Relaxed crystal structures

ZnNbF6 (P63/mmc), relaxed in r2SCAN:
{"group": "P6_3/mmc", "cell": {"a": 5.596, "c": 9.448}, "sites": [["Zn", "2c", "1/3", "2/3", 0.25], ["Nb", "2a", 0, 0, 0], ["F", "12k", 0.1726, 0.3452, 0.1122]]}

ZnNbF6 (P-1), relaxed in r2SCAN:
{"group": "P-1", "cell": {"a": 5.107, "b": 5.169, "c": 5.46, "alpha": 63.88, "beta": 64.58, "gamma": 61.87}, "sites": [["Zn", "1a", 0, 0, 0], ["Nb", "1h", 0.5, 0.5, 0.5], ["F", "2i", 0.1434, 0.3683, 0.7447], ["F", "2i", 0.2514, 0.8767, 0.2554], ["F", "2i", 0.3627, 0.7428, 0.7596]]}

ZnNbF6 (Cmmm), relaxed in r2SCAN:
{"group": "Cmmm", "cell": {"a": 7.073, "b": 6.938, "c": 8.609}, "sites": [["Nb", "4k", 0, 0, 0.3419], ["Zn", "4l", 0, 0.5, 0.1654], ["F", "4h", 0.2242, 0, 0.5], ["F", "4i", 0, 0.31, 0], ["F", "8o", 0.2124, 0, 0.1961], ["F", "8n", 0, 0.2766, 0.3372]]}

ZnNbF6 (P42nm), relaxed in r2SCAN:
{"group": "P4_2nm", "cell": {"a": 4.859, "c": 9.393}, "sites": [["Zn", "2a", 0, 0, 0.323], ["Nb", "2a", 0, 0, 0.6602], ["F", "4c", 0.1841, 0.1841, 0.4957], ["F", "4c", 0.2115, 0.2115, 0.8113], ["F", "4c", 0.2187, 0.2187, 0.1736]]}

ZnNbF6 (P21/c), relaxed in r2SCAN:
{"group": "P2_1/n", "cell": {"a": 5.221, "b": 5.588, "c": 7.727, "beta": 87.84}, "sites": [["Zn", "2c", 0, 0.5, 0], ["Nb", "2b", 0.5, 0, 0], ["F", "4e", 0.0976, 0.4714, 0.2504], ["F", "4e", 0.6884, 0.3032, 0.0532], ["F", "4e", 0.2003, 0.1945, 0.9468]]}

ZnNbF6 (P42/m), relaxed in r2SCAN:
{"group": "P4_2/m", "cell": {"a": 5.499, "c": 7.418}, "sites": [["Nb", "2e", 0, 0, 0.25], ["Zn", "2c", 0, 0.5, 0], ["F", "4j", 0.1678, 0.1289, 0], ["F", "8k", 0.3056, 0.1777, 0.3208]]}

ZnNbF6 (P21), relaxed in r2SCAN:
{"group": "P2_1", "cell": {"a": 5.691, "b": 5.328, "c": 7.06, "beta": 107.65}, "sites": [["Zn", "2a", 0.2078, 0, 0.0424], ["Nb", "2a", 0.2745, 0.189, 0.5678], ["F", "2a", 0.0295, 0.7335, 0.1175], ["F", "2a", 0.0656, 0.507, 0.529], ["F", "2a", 0.188, 0.2185, 0.2763], ["F", "2a", 0.2973, 0.9514, 0.7894], ["F", "2a", 0.4291, 0.8702, 0.4859], ["F", "2a", 0.452, 0.3745, 0.8231]]}

ZnHfF6 (Pmn21), no spin, relaxed in r2SCAN:
{"group": "Pmn2_1", "cell": {"a": 5.746, "b": 6.407, "c": 5.386}, "sites": [["Zn", "2a", 0, 0.0593, 0], ["Hf", "2a", 0, 0.5917, 0.2393], ["F", "2a", 0, 0.2634, 0.2516], ["F", "2a", 0, 0.7716, 0.9135], ["F", "4b", 0.2204, 0.5121, 0.5318], ["F", "4b", 0.2231, 0.8514, 0.3018]]}

ZnHfF6 (R-3), no spin, relaxed in r2SCAN:
{"group": "R-3", "cell": {"a": 5.356, "c": 13.994}, "sites": [["Zn", "3a", 0, 0, 0], ["Hf", "3b", 0, 0, 0.5], ["F", "18f", 0.0008, 0.3999, 0.2494]]}

ZnNbF6 (Pmn21), relaxed in r2SCAN:
{"group": "Pmn2_1", "cell": {"a": 5.833, "b": 6.32, "c": 5.17}, "sites": [["Zn", "2a", 0, 0.0604, 0], ["Nb", "2a", 0, 0.5893, 0.249], ["F", "2a", 0, 0.2653, 0.2674], ["F", "2a", 0, 0.7646, 0.9176], ["F", "4b", 0.2116, 0.5096, 0.5558], ["F", "4b", 0.2192, 0.8546, 0.3077]]}

ZnNbF6 (Pnma), relaxed in r2SCAN:
{"group": "Pnma", "cell": {"a": 12.318, "b": 6.101, "c": 4.935}, "sites": [["Nb", "4c", 0.2949, 0.25, 0.6885], ["Zn", "4c", 0.513, 0.25, 0.0986], ["F", "4c", 0.1335, 0.25, 0.6599], ["F", "4c", 0.3959, 0.25, 0.361], ["F", "8d", 0.2387, 0.4547, 0.0058], ["F", "8d", 0.4287, 0.4493, 0.8092]]}

ZnNbF6 (P21/c), relaxed in r2SCAN:
{"group": "P2_1/c", "cell": {"a": 5.795, "b": 5.267, "c": 12.052, "beta": 103.62}, "sites": [["Nb", "4e", 0.7295, 0.8241, 0.2041], ["Zn", "4e", 0.1455, 0.7239, 0.9884], ["F", "4e", 0.9032, 0.9018, 0.0724], ["F", "4e", 0.4415, 0.8571, 0.0733], ["F", "4e", 0.7085, 0.5006, 0.112], ["F", "4e", 0.1648, 0.3984, 0.1097], ["F", "4e", 0.945, 0.1547, 0.2388], ["F", "4e", 0.5189, 0.1277, 0.2377]]}

ZnNbF6 (I4/m), relaxed in r2SCAN:
{"group": "I4/m", "cell": {"a": 5.593, "c": 14.088}, "sites": [["Nb", "4e", 0, 0, 0.0875], ["Zn", "4d", 0, 0.5, 0.25], ["F", "8h", 0.1026, 0.2802, 0], ["F", "16i", 0.2775, 0.1501, 0.1642]]}

ZnNbF6 (P-1), relaxed in r2SCAN:
{"group": "P-1", "cell": {"a": 6.985, "b": 5.242, "c": 6.022, "alpha": 70.64, "beta": 75.39, "gamma": 89.92}, "sites": [["Nb", "2i", 0.1834, 0.0237, 0.9556], ["Zn", "2i", 0.5493, 0.5581, 0.7276], ["F", "2i", 0.996, 0.3347, 0.8956], ["F", "2i", 0.9799, 0.005, 0.2809], ["F", "2i", 0.3275, 0.3086, 0.0552], ["F", "2i", 0.3468, 0.3314, 0.6308], ["F", "2i", 0.3217, 0.7863, 0.1984], ["F", "2i", 0.359, 0.8288, 0.7513]]}

ZnNbF6 (P-1), relaxed in r2SCAN:
{"group": "P-1", "cell": {"a": 5.591, "b": 5.599, "c": 8.013, "alpha": 112.1, "beta": 110.06, "gamma": 83.41}, "sites": [["Nb", "2i", 0.0684, 0.0875, 0.1756], ["Zn", "2i", 0.7491, 0.3023, 0.5228], ["F", "2i", 0.0902, 0.2743, 0.0007], ["F", "2i", 0.708, 0.1131, -0.0081], ["F", "2i", 0.4015, 0.3198, 0.345], ["F", "2i", 0.965, 0.4556, 0.3185], ["F", "2i", 0.8615, 1.0386, 0.3278], ["F", "2i", 0.2995, 0.8791, 0.3288]]}

ZnHfF6 (I4/m), no spin, relaxed in r2SCAN:
{"group": "I4/m", "cell": {"a": 5.887, "c": 14.535}, "sites": [["Hf", "4e", 0, 0, 0.0984], ["Zn", "4d", 0, 0.5, 0.25], ["F", "8h", 0.0985, 0.2528, 0], ["F", "16i", 0.2756, 0.1292, 0.1702]]}

ZnNbF6 (P-1), relaxed in r2SCAN+rVV10:
{"group": "P-1", "cell": {"a": 4.933, "b": 5.01, "c": 5.44, "alpha": 64.61, "beta": 65.35, "gamma": 62}, "sites": [["Zn", "1a", 0, 0, 0], ["Nb", "1h", 0.5, 0.5, 0.5], ["F", "2i", 0.1201, 0.3894, 0.7459], ["F", "2i", 0.2539, 0.896, 0.2539], ["F", "2i", 0.3834, 0.7459, 0.7565]]}

ZnNbF6 (Pnma), relaxed in r2SCAN+rVV10:
{"group": "Pnma", "cell": {"a": 12.27, "b": 6.089, "c": 4.894}, "sites": [["Nb", "4c", 0.2947, 0.25, 0.6906], ["Zn", "4c", 0.5136, 0.25, 0.1001], ["F", "4c", 0.1324, 0.25, 0.665], ["F", "4c", 0.3943, 0.25, 0.3577], ["F", "8d", 0.2393, 0.4536, 0.0107], ["F", "8d", 0.4291, 0.4496, 0.8071]]}

ZnNbF6 (P-1), relaxed in r2SCAN:
{"group": "P-1", "cell": {"a": 7.651, "b": 5.17, "c": 5.279, "alpha": 58.43, "beta": 45.5, "gamma": 47.58}, "sites": [["Zn", "1b", 0, 0, 0.5], ["Nb", "1f", 0.5, 0, 0.5], ["F", "2i", 0.2404, 0.893, 0.6232], ["F", "2i", 0.255, 0.4882, 0.3886], ["F", "2i", 0.2561, 0.1279, 0.9928]]}

ZnNbF6 (P21/c), relaxed in r2SCAN:
{"group": "P2_1/c", "cell": {"a": 6.933, "b": 5.211, "c": 10.288, "beta": 100.35}, "sites": [["Zn", "4e", 0.0411, 0.0508, 0.1576], ["Nb", "4e", 0.3192, 0.5183, 0.9753], ["F", "4e", 0.1506, 0.2511, 0.3567], ["F", "4e", 0.1546, 0.1256, 0.6013], ["F", "4e", 0.17, 0.6553, 0.5243], ["F", "4e", 0.1776, 0.6953, 0.799], ["F", "4e", 0.4795, 0.2046, 0.0551], ["F", "4e", 0.4995, 0.6136, 0.1524]]}

ZnNbF6 (P21/c), relaxed in r2SCAN+rVV10:
{"group": "P2_1/c", "cell": {"a": 6.876, "b": 5.189, "c": 10.158, "beta": 99.57}, "sites": [["Zn", "4e", 0.0411, 0.0512, 0.1595], ["Nb", "4e", 0.3189, 0.5219, 0.9745], ["F", "4e", 0.1495, 0.2467, 0.3539], ["F", "4e", 0.1478, 0.1187, 0.6006], ["F", "4e", 0.171, 0.6486, 0.5235], ["F", "4e", 0.1836, 0.7011, 0.7969], ["F", "4e", 0.4741, 0.2039, 0.0555], ["F", "4e", 0.4964, 0.6149, 0.1539]]}
